Relaxed structures from a DFT study of the gas-phase insertion RhCl(CO)2 + SiF2 → Rh(SiClF2)(CO)2

They can include metastable forms and fragments. Learned potentials proposed many of the starting structures.

A free molecule (2 C, 1 Cl, 2 F, 2 O, 1 Rh and 1 Si atoms, singlet), relaxed in ωB97X-D3(BJ):
9
pbc="F F F"
Rh 0.498 -1.046 0.607
C 0.756 0.209 2.053
O 0.954 0.979 2.862
C 0.505 -1.93 -1.107
O 0.564 -2.415 -2.131
F 0.288 2.054 -0.283
Si -0.492 0.666 -0.411
F -0.726 0.482 -1.981
Cl -2.347 1.001 0.39

An intermediate (2 C, 1 Cl, 2 F, 2 O, 1 Rh and 1 Si atoms, singlet), relaxed in ωB97X-D3(BJ):
9
pbc="F F F"
Rh 0.468 0.192 0.054
C -0.45 1.679 0.625
O -1.042 2.588 0.979
C 2.326 0.895 0.265
O 3.379 1.293 0.382
Cl 0.681 -2.121 -0.787
F -2.033 -2.102 0.615
Si -1.238 -1.176 -0.399
F -2.091 -1.249 -1.735

The reactants' complex (2 C, 1 Cl, 2 F, 2 O, 1 Rh and 1 Si atoms, singlet), relaxed in ωB97X-D3(BJ):
9
pbc="F F F"
Rh -0.139 -0.499 0.389
C -0.412 -1.674 -1.129
O -0.578 -2.383 -1.993
C 0.112 0.597 1.968
O 0.251 1.212 2.907
Cl -0.634 -2.288 1.786
F 0.699 2.659 -0.52
Si 0.324 1.168 -0.911
F 0.376 1.208 -2.497
